Relaxed structures: CoPd on amorphous HfO2

The learned potential PET-MAD made the oxide and the electrode by melting and quenching. DFT then relaxed the atoms toward forces of 0.1 eV/Å.

A periodic stack of oxide and electrode (Co47Hf42O84Pd47), relaxed in r2SCAN:
220
Lattice="10.5 0 0 0 10.5 0 0 0 26.3335" pbc="T T T"
Hf 6.075 4.205 0.071
Hf 1.01 1.722 0.185
Hf 2.288 4.952 0.242
O 7.81 5.562 0.557
Hf 10.323 8.893 0.649
Hf 7.773 1.371 0.748
O 9.649 2.228 0.891
O 5.898 2.332 1.036
O 0.04 5.148 1.096
O 1.248 10.381 1.071
O 8.991 10.195 1.382
O 1.405 7.972 1.591
O 6.755 7.591 1.828
O 3.951 9.781 1.831
O 1.457 2.76 1.948
O 5.625 4.947 1.942
O 6.658 10.39 1.924
O 2.43 5.681 2.038
O 9.489 7.701 2.112
O 7.847 3.542 2.257
Hf 9.872 3.52 2.561
Hf 7.417 5.74 2.664
Hf 0.717 6.386 2.777
Hf 7.998 8.957 2.819
Hf 2.207 9.412 2.814
O 4.061 1.687 3.027
Hf 5.612 3.184 2.959
Hf 5.249 0.071 3.318
O 9.339 5.365 3.459
O 1.446 0.554 3.697
Hf 2.35 2.612 3.717
O 6.525 1.679 3.984
O 9.415 2.225 4.01
O 1.079 4.314 3.958
O 4.021 3.864 4.136
O 1.296 8.019 4.137
O 7.747 7.169 4.19
O 3.803 9.424 4.335
O 9.146 9.769 4.322
O 6.723 4.501 4.401
O 6.454 9.416 4.55
Hf 10.43 0.78 5.041
Hf 7.677 2.686 5.372
O 1.311 2.305 5.53
O 5.027 6.589 5.48
Hf 8.693 6.086 5.569
O 0.25 6.15 5.72
Hf 4.801 4.636 5.819
O 9.186 4.049 5.891
Hf 4.613 8.399 5.886
Hf 7.899 9.537 6.039
Hf 0.948 4.244 6.094
Hf 0.853 8.084 6.128
O 8.463 0.975 6.172
O 5.874 2.924 6.262
O 9.137 7.958 6.38
O 2.904 4.556 6.451
O 0.499 10.02 6.493
O 2.797 8.075 6.621
O 6.128 9.124 7.131
Pd 6.827 5.808 7.842
Pd 8.904 4.089 8.024
Pd 6.235 3.272 8.274
Pd 0.615 2.551 8.509
Pd 3.169 3.588 8.576
Pd 8.992 9.352 8.64
Pd 0.818 5.274 8.702
Pd 2.145 7.604 8.65
Co 6.501 8.028 8.699
Pd 1.013 10.337 8.727
Co 6.498 10.235 9
Pd 4.718 1.447 9.168
Pd 8.461 1.572 9.342
Pd 9.008 6.564 9.453
Pd 3.743 9.553 9.477
Co 4.51 7.148 9.65
Co 5.177 4.878 9.859
Co 2.469 1.653 10.1
Co 7.513 4.37 10.137
Co 2.941 5.496 10.172
Co 0.243 8.276 10.237
Co 9.739 3.823 10.342
Co 6.656 6.493 10.429
Co 7.861 8.617 10.646
Co 6.367 2.476 10.686
Co 1.543 3.721 10.676
Co 0.271 1.607 10.81
Co 5.666 8.8 10.816
Co 2.267 7.424 11.037
Co 9.525 10.211 10.993
Co 6.978 0.292 11.101
Co 0.439 5.917 11.161
Pd 1.766 10.032 11.252
Pd 4.027 3.434 11.504
Pd 4.318 0.661 11.707
Co 8.652 5.403 11.81
Pd 8.655 2.092 12.028
Pd 4.486 6.279 12.103
Co 3.839 8.644 12.157
Pd 9.501 7.716 12.309
Co 2.267 5.191 12.43
Pd 6.417 4.378 12.479
Pd 2.001 2.047 12.629
Pd 10.463 3.879 12.712
Pd 6.879 7.311 12.705
Co 8.118 9.8 12.875
Co 5.876 9.633 12.998
Pd 0.078 0.246 13.219
Pd 6.408 1.64 13.205
Pd 1.383 8.305 13.22
Co 0.404 6.05 13.595
Co 4.167 4.607 13.931
Pd 3.165 10.114 14.019
Pd 4.142 2.122 14.208
Co 4.853 7.974 14.259
Co 8.492 0.95 14.447
Pd 8.085 3.659 14.438
Co 10.354 2.415 14.595
Co 5.962 5.85 14.629
Pd 8.547 6.288 14.604
Pd 1.811 4.128 14.687
Pd 2.816 6.695 14.709
Pd 9.475 8.842 14.819
Co 7.021 8.478 14.905
Co 1.937 1.479 15.12
Pd 5.567 10.399 15.319
Co 5.602 3.683 15.605
Co 0.388 6.908 15.626
Co 1.432 9.156 15.559
Co 10.461 0.489 15.821
Co 6.779 1.917 15.788
Co 10.087 4.637 15.782
Co 4.24 5.394 16.151
Co 3.344 3.087 16.29
Co 8.961 2.278 16.372
Co 5.706 7.312 16.413
Pd 3.784 8.892 16.542
Pd 8.057 10.264 16.633
Co 0.855 2.654 16.748
Pd 7.304 5.214 16.845
Co 8.013 7.666 16.825
Co 1.895 7.487 17.139
Pd 1.994 0.242 17.435
Pd 4.599 1.204 17.407
Pd 1.819 4.965 17.427
Co 9.807 6.37 17.532
Pd 10.265 8.859 17.489
Pd 6.113 9.204 18.019
Pd 4.813 3.89 18.133
Pd 9.551 3.87 18.119
Pd 7.18 1.981 18.154
Pd 3.971 6.625 18.228
Pd 9.977 1.016 18.333
Co 2.533 2.595 18.276
O 7.014 5.51 18.98
O 10.455 6.597 19.23
Hf 6.878 7.306 19.823
O 2.798 2.07 20.039
O 4.903 7.4 20.116
Hf 1.825 0.27 20.203
O 9.224 4.155 20.245
O 7.317 1.887 20.314
Hf 0.546 4.926 20.293
O 10.227 10.306 20.306
O 5.135 3.418 20.449
Hf 7.24 4.025 20.412
O 1.948 8.704 20.407
O 6.443 9.929 20.38
O 8.505 8.342 20.512
Hf 10.497 8.092 20.594
O 3.843 10.322 20.653
Hf 5.397 1.205 20.926
O 2.485 5.383 21.164
Hf 8.236 10.391 21.216
Hf 3.796 8.434 21.328
Hf 3.249 3.514 21.367
O 6.987 6.069 21.441
O 1.026 3.259 21.476
O 0.218 6.297 21.77
O 1.574 0.554 22.243
O 7.267 3.805 22.43
O 9.124 1.381 22.456
O 4.201 2.048 22.465
O 6.621 0.862 22.586
O 0.045 8.69 22.579
Hf 0.336 2.124 22.979
O 4.487 6.16 22.961
O 2.532 7.826 22.96
O 4.761 9.112 22.976
O 8.147 9.292 22.995
Hf 1.875 5.86 23.185
Hf 6.413 5.573 23.289
O 2.682 3.894 23.421
Hf 1.44 9.598 23.741
Hf 7.714 2.384 23.788
Hf 9.304 7.688 23.918
O 9.56 3.321 23.989
O 6.508 7.641 23.991
Hf 6.442 9.804 23.997
O 5.791 3.604 24.346
O 8.185 5.875 24.377
O 0.164 5.983 24.392
Hf 4.257 7.55 24.43
Hf 4.03 2.611 24.462
O 0.65 0.86 24.635
O 5.091 0.838 24.806
O 0.33 8.582 25.038
O 2.721 6.287 25.124
O 2.967 9.217 25.083
O 7.651 0.7 25.197
O 5.483 6.017 25.508
Hf 9.532 4.662 25.557
O 7.826 3.251 25.733
O 1.007 3.62 25.654
O 8.578 8.281 25.723
O 5.471 8.882 25.783
O 2.953 1.536 25.893
O 3.942 3.911 26.178
Hf 6.919 7.294 26.168
Hf 4.041 10.366 26.229

A periodic stack of oxide and electrode (Co47Hf42O84Pd47), relaxed in r2SCAN:
220
Lattice="10.5 0 0 0 10.5 0 0 0 26.0294" pbc="T T T"
O 6.863 1.096 0.025
O 3.356 4.031 0.026
O 9.544 0.333 0.197
Hf 2.731 2.026 0.263
O 1.477 6.035 0.476
Hf 5.78 7.184 0.532
Hf 5.286 0.004 0.632
Hf 6.42 2.996 0.646
O 8.382 3.584 0.612
O 4.154 8.771 0.878
O 3.986 6.342 0.998
O 1.289 8.612 0.96
O 6.806 8.993 1.069
O 4.601 1.964 1.291
O 9.636 5.603 1.299
O 9.368 8.386 1.384
O 2.12 0.605 1.638
Hf 10.36 3.723 1.7
O 7.219 6.418 1.791
Hf 0.04 10.142 1.78
O 1.925 3.193 1.961
O 5.499 4.266 2.134
Hf 3.528 4.635 2.105
Hf 0.372 7.017 2.071
O 10.261 1.757 2.383
O 5.279 0.003 2.672
O 7.018 2.32 2.655
Hf 7.764 8.3 2.851
O 8.683 10.256 2.888
O 0.778 5.153 3.187
O 2.158 7.663 3.2
Hf 3.809 9.095 3.16
Hf 7.126 4.726 3.318
O 5.473 7.991 3.321
Hf 1.961 1.608 3.451
O 9.004 3.752 3.564
Hf 8.623 1.553 3.732
O 3.579 3.009 3.738
O 9.502 7.447 3.709
Hf 5.299 1.777 3.776
O 3.66 5.579 3.839
O 0.874 10.226 3.755
O 3.519 0.446 4.289
O 7.205 6.377 4.417
O 5.951 3.879 4.662
O 0.762 2.439 4.782
O 7.46 8.857 4.827
O 6.877 1.109 4.921
Hf 0.292 4.308 4.952
Hf 2.524 6.843 5.042
O 3.712 8.478 5.136
Hf 5.69 7.653 5.419
O 9.322 0.687 5.533
Hf 4.075 4.19 5.468
Hf 0.355 9.681 5.621
O 2.046 4.895 5.738
Hf 8.815 7.09 5.679
O 0.744 7.633 5.726
O 4.508 2.144 5.936
O 9.376 5.206 5.983
O 4.45 6.15 6.095
Hf 7.541 10.265 6.324
O 5.543 9.587 6.531
O 1.95 10.434 6.463
Hf 3.883 0.377 6.619
O 9.18 8.904 6.647
O 7.107 7.215 6.784
Co 9.63 1.014 7.452
Pd 5.633 3.41 7.568
Pd 8.786 4.972 8.089
Pd 0.532 6.97 8.076
Co 1.268 0.112 8.19
Pd 0.346 3.09 8.209
Pd 4.856 5.862 8.348
Co 9.829 9.274 8.375
Co 5.26 9.284 8.468
Pd 2.841 2.116 8.634
Pd 7.919 2.405 8.63
Pd 3.067 7.856 8.595
Pd 2.509 4.775 8.827
Pd 7.398 7.261 8.866
Pd 5.411 1.284 9.042
Pd 7.613 10.106 9.106
Co 6.709 4.614 9.425
Co 3.22 10.222 9.426
Co 0.122 5.112 9.705
Pd 10.085 1.097 9.753
Co 1.12 8.909 9.777
Co 4.645 3.623 9.929
Co 5.091 7.656 10.015
Co 9.837 7.424 10.213
Co 8.436 5.688 10.53
Pd 1.896 6.543 10.703
Pd 1.315 3.134 10.838
Co 7.617 1.286 10.931
Pd 9.088 3.4 10.935
Co 4.166 5.619 10.973
Co 7.214 8.4 11.025
Pd 5.319 9.997 10.964
Co 1.407 0.164 11.187
Pd 3.539 1.543 11.216
Co 6.38 6.182 11.297
Co 3.013 8.8 11.303
Co 6.542 3.53 11.371
Pd 9.388 9.662 11.373
Co 10.352 5.571 11.876
Co 10.077 1.463 12.246
Co 4.403 3.599 12.225
Co 4.827 7.745 12.2
Co 5.812 1.556 12.348
Co 8.705 7.225 12.258
Pd 0.695 8.02 12.478
Co 7.417 10.312 12.7
Pd 2.284 4.633 12.862
Co 1.709 1.911 13.045
Co 7.936 2.239 12.964
Co 2.951 7.015 13.016
Co 2.776 10.327 12.982
Pd 7.861 4.974 13.089
Co 6.759 8.009 13.272
Pd 10.307 3.575 13.513
Pd 5.166 5.654 13.467
Co 0.534 10.303 13.485
Pd 5.019 9.788 13.613
Co 6.061 3.344 13.872
Pd 4.039 1.822 14.133
Pd 8.971 8.863 14.245
Co 9.195 0.881 14.294
Pd 9.931 6.221 14.302
Pd 2.035 8.644 14.741
Pd 6.703 0.92 14.881
Co 7.432 6.855 14.995
Co 1.943 0.769 15.053
Co 1.984 3.266 15.065
Co 4.125 4.149 15.123
Pd 2.097 5.909 15.231
Pd 4.506 7.525 15.208
Pd 8.301 3.265 15.369
Co 6.57 8.978 15.451
Co 0.113 2.039 15.617
Co 6.416 4.97 15.607
Co 0.065 10.083 15.836
Co 0.156 4.423 15.883
Co 0.089 7.763 16.03
Pd 3.949 10.079 16.017
Co 5.84 2.799 16.148
Pd 8.664 0.846 16.849
Pd 3.623 2.076 16.832
Pd 8.767 5.814 16.823
Pd 8.484 8.618 16.982
Pd 6.211 6.816 17.237
Pd 6.046 0.593 17.414
Pd 1.816 8.892 17.425
Pd 1.26 1.069 17.516
Co 7.217 3.921 17.547
Pd 1.96 4.048 17.549
Co 0.696 6.282 17.464
Pd 3.237 6.646 17.491
Pd 4.701 4.481 17.56
Pd 9.731 3.212 17.793
Pd 4.686 8.781 18.164
O 10.408 6.531 19.117
O 2.524 0.92 19.303
O 7.28 4.45 19.29
Hf 8.303 6.28 19.543
O 7.649 8.115 19.546
O 5.403 10.178 19.798
Hf 1.173 2.323 19.883
O 1.748 4.222 20.133
O 9.822 2.162 20.391
Hf 4.005 0.854 20.611
O 4.554 2.983 20.629
Hf 0.958 6.065 20.801
Hf 6.247 4.14 20.985
Hf 6.898 9.296 20.955
O 8.925 10.024 21.087
O 9.443 5.793 21.23
O 6.855 6.038 21.214
O 2.976 6.144 21.355
O 2.249 2.029 21.647
O 3.006 9.726 21.639
Hf 3.068 4 21.803
O 6.806 0.707 21.893
Hf 8.775 1.389 21.891
O 7.73 3.254 21.893
O 1.001 7.811 21.907
O 5.275 8.158 22.024
Hf 3.252 7.854 22.44
O 4.941 4.778 22.544
O 7.932 8.269 22.532
Hf 9.961 8.959 22.547
O 0.932 4.824 22.576
O 4.438 1.067 22.676
Hf 9.244 4.565 22.794
O 0.322 0.272 22.924
Hf 6.592 6.95 23.12
O 9.791 2.709 23.252
Hf 2.695 0.34 23.388
O 7.611 5.264 23.736
O 2.913 3.627 23.768
O 8.342 0.617 23.925
Hf 6.101 1.011 23.867
O 2.628 6.382 24.187
O 2.805 8.935 24.159
Hf 4.669 4.678 24.55
O 9.73 8.703 24.452
O 5.77 2.934 24.633
O 9.935 5.299 24.605
O 5.07 6.809 24.55
Hf 10.221 1.399 24.668
Hf 1.429 4.844 24.696
O 6.162 9.661 24.663
O 1.618 0.953 24.977
O 4.06 0.781 25.137
O 7.501 7.376 25.22
Hf 8.152 9.428 25.433
O 0.609 3.103 25.805
Hf 8.282 5.551 25.809
O 6.227 5.032 25.923
Hf 2.677 7.645 25.894

A periodic stack of oxide and electrode (Co47Hf42O84Pd47), relaxed in r2SCAN:
220
Lattice="10.5 0 0 0 10.5 0 0 0 25.8672" pbc="T T T"
Hf 9.205 9.249 0.007
Hf 5.03 5.516 0.149
O 2.824 7.813 0.173
Hf 1.105 0.839 0.52
Hf 7.888 3.541 0.545
O 7.141 5.408 0.494
O 9.263 0.73 0.772
O 9.193 7.307 0.848
O 7.298 9.144 0.757
Hf 3.929 2.734 0.893
O 5.419 1.148 1.056
Hf 1.07 7.304 1.245
O 1.829 3.325 1.341
O 5.283 7.21 1.273
O 0.415 9.214 1.343
Hf 4.049 9.003 1.542
O 2.671 10.435 1.51
Hf 7.276 7.238 1.663
O 4.467 4.565 1.814
O 9.482 3.475 2.178
O 7.261 2.688 2.326
O 0.68 1.196 2.474
Hf 9.173 1.339 2.742
O 2.612 8.044 2.748
O 4.048 2.356 2.899
O 0.475 6.261 2.873
O 7.509 0.218 3.01
Hf 5.845 1.344 3.128
Hf 0.801 4.08 3.106
O 7.313 5.701 3.149
Hf 1.254 9.87 3.342
O 4.777 9.91 3.277
O 7.06 8.178 3.371
O 2.524 5.049 3.703
Hf 4.319 4.247 3.834
O 9.786 10.162 3.9
Hf 8.001 4.022 4.062
O 1.245 2.818 4.5
O 6.067 3.213 4.481
O 9.847 4.738 4.494
O 4.736 6.164 4.5
Hf 2.703 6.972 4.604
O 0.95 8.248 4.586
O 2.497 0.217 4.677
O 8.852 2.189 4.663
Hf 7.892 9.635 4.714
Hf 10.216 6.677 4.916
Hf 6.643 6.82 4.887
O 6.073 0.763 5.139
O 8.608 7.746 5.261
Hf 4.447 9.847 5.321
O 3.795 3.312 5.638
O 7.473 5.204 5.696
O 6.151 8.692 5.705
Hf 2.27 1.887 5.835
O 3.463 8.254 5.845
O 1.402 6.16 5.958
Hf 5.496 2.385 6.365
O 8.476 10.397 6.46
O 4.045 0.891 6.612
Hf 9.163 1.649 6.61
O 0.649 1.353 6.877
O 7.443 2.697 6.927
Pd 9.264 5.349 7.288
Pd 1.074 8.759 7.563
Co 1.22 5.765 7.759
Pd 6.535 8.612 7.911
Pd 3.75 5.772 7.977
Pd 6.648 5.859 7.976
Co 2.24 3.813 8.396
Co 7.912 3.592 8.472
Pd 9.21 7.741 8.459
Pd 3.563 1.533 8.637
Co 1.055 1.731 8.676
Co 10.386 3.737 8.745
Pd 6.519 1.215 8.806
Pd 5.184 3.711 8.865
Co 2.094 10.122 9.412
Pd 9.143 1.546 9.546
Co 5.113 7.183 9.512
Pd 2.41 7.618 9.487
Co 10.321 9.735 9.493
Co 7.925 9.668 9.674
Pd 4.831 9.797 9.706
Co 7.26 7.523 10.005
Pd 8.863 5.398 10.09
Pd 1.159 5.333 10.186
Co 6.401 5.391 10.459
Pd 2.412 2.843 10.623
Co 7.228 3.244 10.556
Co 10.362 7.491 10.67
Pd 3.853 5.408 10.82
Pd 4.985 1.936 10.894
Co 0.633 0.898 10.984
Pd 10.237 3.384 11.305
Co 1.252 9.123 11.322
Pd 7.304 0.985 11.467
Pd 3.019 0.334 11.613
Pd 3.995 8.102 11.565
Pd 9.226 9.66 11.814
Pd 6.485 8.973 11.854
Co 1.819 6.933 12.006
Co 5.606 3.968 12.066
Pd 8.359 7.099 12.236
Co 10.403 5.767 12.47
Pd 8.086 4.401 12.665
Pd 5.84 6.391 12.689
Co 1.384 2.206 12.84
Pd 2.179 4.57 12.792
Co 3.811 2.599 12.933
Pd 9.333 1.678 13.122
Pd 5.104 0.33 13.248
Co 0.061 8.023 13.199
Co 0.671 10.47 13.232
Pd 2.467 8.82 13.576
Co 3.554 6.496 13.707
Co 7.571 10.45 13.729
Pd 6.713 2.413 13.897
Co 4.909 8.454 14.02
Co 2.693 0.864 14.12
Pd 10.364 3.949 14.251
Pd 4.898 4.308 14.435
Co 9.302 6.483 14.546
Pd 7.349 8.179 14.557
Co 9.509 9.675 14.587
Co 7.24 5.644 14.655
Pd 1.252 6.34 14.744
Co 2.623 3.154 14.836
Co 0.713 1.645 15.017
Co 4.537 1.854 15.264
Co 5.246 6.652 15.332
Co 6.256 0.238 15.538
Co 8.416 1.295 15.464
Co 8.084 3.824 15.53
Co 1.47 9.905 15.526
Co 3.947 10.047 15.458
Co 3.166 7.748 15.658
Co 3.288 5.416 15.946
Co 9.953 5.315 16.41
Pd 10.388 8.146 16.406
Co 10.202 0.273 16.54
Co 2.523 1.291 16.465
Co 9.835 2.779 16.461
Pd 1.446 3.92 16.84
Pd 8.016 6.803 16.836
Pd 5.601 8.706 16.787
Pd 6.083 4.984 16.926
Pd 8.081 9.578 16.861
Pd 6.557 2.295 16.953
Pd 4.06 3.264 17.254
Co 1.563 6.529 17.255
Co 4.64 0.709 17.418
Pd 2.908 9.288 17.599
Co 8.681 1.425 17.848
Pd 4.158 6.75 17.86
Pd 8.428 4.18 18.029
Pd 0.707 1.637 18.22
O 1.214 6.528 19.144
Hf 2.362 4.756 19.219
O 4.614 0.885 19.294
Hf 0.978 8.575 19.293
O 4.228 4.132 19.395
O 9.403 8.365 19.507
O 8.436 1.121 19.67
O 5.288 7.477 19.714
O 1.714 2.857 19.834
Hf 5.684 5.457 19.814
O 0.669 0.024 19.941
Hf 6.484 1.645 19.875
O 6.968 3.691 19.858
O 2.917 9.265 19.88
Hf 2.534 0.876 20.228
O 9.873 4.599 20.574
Hf 4.897 9.218 20.649
O 6.676 10.162 20.607
Hf 8.749 9.819 20.747
O 7.484 5.903 20.895
Hf 9.467 6.704 20.935
O 2.214 4.982 21.235
O 0.546 7.998 21.368
O 3.977 0.391 21.631
Hf 8.132 3.969 21.573
Hf 0.822 3.46 21.653
O 4.93 5.619 21.694
O 8.117 8.12 21.772
O 6.89 2.245 21.873
O 1.792 1.654 22.065
O 9.856 10.346 22.381
O 9.551 2.724 22.474
O 5.144 8.383 22.485
Hf 6.583 6.832 22.663
O 9.423 5.851 22.774
O 4.124 3.194 23.047
Hf 3.283 5.24 22.99
Hf 0.773 8.924 23.143
O 7.029 4.628 23.173
O 2.357 7.091 23.292
Hf 3.33 1.247 23.366
O 1.506 4.14 23.415
Hf 6.025 2.895 23.611
O 2.586 9.762 23.602
Hf 9.417 1.248 23.939
O 5.3 0.997 23.971
O 4.832 6.379 24.147
Hf 3.771 8.197 24.185
O 7.456 7.172 24.383
O 10.174 7.967 24.448
O 8.101 10.203 24.392
Hf 9.157 6.195 24.742
O 0.276 10.317 24.757
O 7.662 2.161 24.857
O 0.286 2.24 25.062
O 2.815 1.692 25.34
O 3.254 4.607 25.286
Hf 1.175 4.042 25.389
O 9.41 4.289 25.366
Hf 6.402 0.127 25.458
O 4.85 9.356 25.505
O 5.635 3.505 25.617
O 0.72 5.937 25.739

A periodic stack of oxide and electrode (Co47Hf42O84Pd47), relaxed in r2SCAN:
220
Lattice="10.5 0 0 0 10.5 0 0 0 26.0156" pbc="T T T"
Hf 5.702 1.991 0.023
Hf 8.879 9.257 0.114
Hf 5.772 6.916 0.236
O 2.02 0.372 0.609
O 4.576 0.447 0.808
O 7.095 8.685 0.785
O 1.487 5.318 0.893
O 10.014 7.732 0.906
O 2.123 8.089 1.105
O 7.111 1.063 1.216
O 5.234 3.373 1.323
O 7.135 5.767 1.392
O 4.029 5.851 1.36
O 4.625 8.407 1.352
O 9.569 4.864 1.603
O 0.032 2.274 1.699
O 2.708 3.139 1.693
O 9.683 10.138 1.724
Hf 5.939 9.947 2.22
Hf 2.83 1.029 2.411
Hf 0.82 4.087 2.369
Hf 8.683 1.502 2.526
Hf 0.284 8.472 2.667
Hf 4.24 4.164 2.824
Hf 3.629 7.359 2.838
O 7.811 3.255 2.919
Hf 8.225 5.236 3.158
O 1.712 9.991 3.155
O 9.322 7.09 3.335
O 4.411 0.316 3.354
O 1.599 7.05 3.38
O 7.472 0.073 3.523
O 4.923 5.867 3.644
O 5.355 8.543 3.69
O 2.307 4.59 3.819
O 2.002 1.905 4.033
O 9.993 4.305 4.113
O 9.599 1.401 4.422
O 4.588 3.059 4.442
O 10.128 9.235 4.542
O 7.449 6.183 4.845
O 3.43 7.542 4.94
Hf 1.022 0.227 5.003
Hf 1.866 6.197 5.28
Hf 8.973 7.554 5.265
Hf 4.549 9.454 5.357
Hf 7.978 0.348 5.468
Hf 2.636 3.198 5.593
Hf 5.281 6.223 5.633
O 5.925 0.492 5.777
Hf 9.825 3.151 5.816
O 7.815 2.415 5.931
O 2.688 10.065 5.854
O 3.5 5.185 6.042
O 0.168 6.93 6.034
Hf 5.706 2.589 6.113
O 7.863 8.972 6.071
O 0.906 1.909 6.236
O 1.077 4.382 6.267
O 6.036 4.531 6.384
O 5.347 8.024 6.524
O 3.861 2.357 6.872
Pd 10.076 0.757 7.634
Pd 9.234 4.701 8.106
Pd 10.21 7.447 8.129
Pd 8.258 9.324 8.132
Pd 1.784 9.465 8.147
Pd 7.701 2.291 8.223
Co 1.194 4.254 8.179
Pd 6.618 5.057 8.334
Pd 2.155 6.559 8.373
Pd 5.792 7.868 8.616
Pd 4.373 0.071 8.737
Pd 2.097 1.654 8.85
Pd 4.801 2.861 8.866
Co 8.147 6.797 9.412
Pd 4.32 5.61 9.475
Pd 10.275 2.732 9.675
Co 3.477 8.275 9.671
Co 6.595 10.108 9.679
Co 8.554 0.709 9.887
Co 0.326 0.129 10.09
Pd 0.297 5.572 10.174
Co 1.253 8.228 10.239
Co 6.346 1.637 10.418
Pd 7.89 3.817 10.4
Pd 2.475 3.907 10.376
Pd 9.336 8.705 10.489
Co 2.469 10.136 10.644
Co 6.504 5.916 10.746
Co 3.759 1.579 10.809
Co 6.808 8.199 10.815
Co 4.766 9.722 11.03
Co 2.554 6.464 11.089
Co 4.756 7.282 11.203
Co 1.455 1.746 11.377
Pd 5.232 3.737 11.38
Co 8.71 5.907 11.398
Co 9.676 1.33 11.792
Pd 7.656 10.33 12.135
Pd 10.106 3.776 12.267
Pd 0.365 7.157 12.342
Pd 7.476 2.454 12.597
Pd 2.868 8.439 12.634
Pd 5.219 1.04 12.688
Co 3.128 2.977 12.683
Co 1.762 4.928 12.689
Co 2.821 0.502 12.761
Co 7.063 4.929 12.776
Pd 8.227 7.829 12.796
Pd 0.444 9.876 12.809
Pd 4.282 5.723 13.023
Pd 5.615 8.638 13.109
Pd 1.012 1.944 13.869
Co 5.434 3.556 13.893
Pd 9.196 5.718 13.983
Co 9.036 0.979 14.059
Co 6.493 6.64 14.153
Co 8.808 3.268 14.387
Co 1.628 6.521 14.369
Co 10.043 8.116 14.644
Co 3.725 7.445 14.828
Pd 4.138 9.89 14.82
Pd 6.517 1.264 14.919
Pd 3.732 1.922 14.874
Co 0.515 4.231 14.922
Pd 2.937 4.409 14.927
Pd 7.673 9.317 14.875
Co 1.757 8.789 14.97
Co 7.109 4.648 15.156
Co 0.006 10.296 15.333
Co 10.025 2.23 15.945
Pd 5.032 5.652 15.941
Co 7.99 6.975 15.91
Co 5.739 8.046 15.934
Co 0.094 6.422 16.024
Co 2.144 0.326 16.109
Co 5.529 3.182 16.199
Co 1.761 2.535 16.283
Co 9.128 4.555 16.311
Co 8.482 0.524 16.436
Co 7.739 2.708 16.427
Co 9.317 8.79 16.748
Co 6.158 10.092 16.72
Pd 2.534 6.429 16.862
Co 0.965 8.41 17.152
Pd 3.528 8.985 17.233
Pd 4.299 1.181 17.322
Pd 0.802 4.431 17.522
Pd 3.593 3.899 17.578
Pd 0.237 0.523 17.663
Pd 6.92 4.762 17.713
Co 7.315 8.375 17.772
Pd 9.086 6.451 18.05
Pd 5.163 7.037 18.175
Pd 9.144 2.811 18.308
O 0.726 7.792 19.035
O 5.124 0.793 19.489
O 1.264 1.294 19.47
O 3.168 9.794 19.686
O 7.155 8.915 19.783
Hf 1.144 9.585 19.787
O 4.281 3.262 19.889
Hf 3.172 1.449 19.997
O 6.608 4.821 20.057
O 9.232 5.683 20.11
O 7.734 2.24 20.157
O 10.144 3.209 20.238
Hf 7.409 6.785 20.179
Hf 5.073 9.279 20.206
Hf 4.293 5.274 20.347
O 5.297 7.16 20.412
O 2.35 5.663 20.459
O 9.908 10.351 20.483
Hf 0.615 6.538 20.659
Hf 5.897 2.154 20.841
Hf 8.402 3.987 20.969
Hf 0.096 1.708 21.391
O 8.936 7.825 21.411
Hf 8.23 9.742 21.408
O 1.297 8.315 21.526
O 6.297 0.08 21.607
O 1.899 0.485 21.627
O 4.095 1.741 21.903
O 4.206 9.068 22.105
O 4.665 4.932 22.238
O 7.526 5.688 22.3
O 1.485 2.993 22.441
O 8.977 0.82 22.523
O 6.804 3.048 22.532
O 10.479 5.905 22.523
O 9.396 3.309 22.68
Hf 2.314 9.414 22.878
O 7.416 8.761 23.195
Hf 8.814 7.037 23.36
Hf 2.875 1.91 23.531
Hf 6.097 4.774 23.524
Hf 5.651 9.752 23.506
Hf 0.482 4.28 23.763
O 1.268 0.633 24.035
Hf 8.267 2.02 23.965
O 3.729 0.047 24.16
O 6.519 0.883 24.398
O 2.028 5.526 24.491
O 9.836 8.321 24.521
O 2.136 8.36 24.582
O 4.243 2.886 24.755
O 7.316 6.277 24.815
O 9.837 5.738 24.903
O 5.051 8.411 24.916
O 4.875 5.49 25.05
O 1.731 3.02 25.061
O 9.674 3.159 25.136
O 7.083 3.484 25.131
O 9.216 0.633 25.274
Hf 0.976 7.015 25.681
Hf 0.512 1.474 25.777
Hf 3.184 4.501 25.836
Hf 8.412 4.847 26.013
Hf 3.363 9.349 25.96
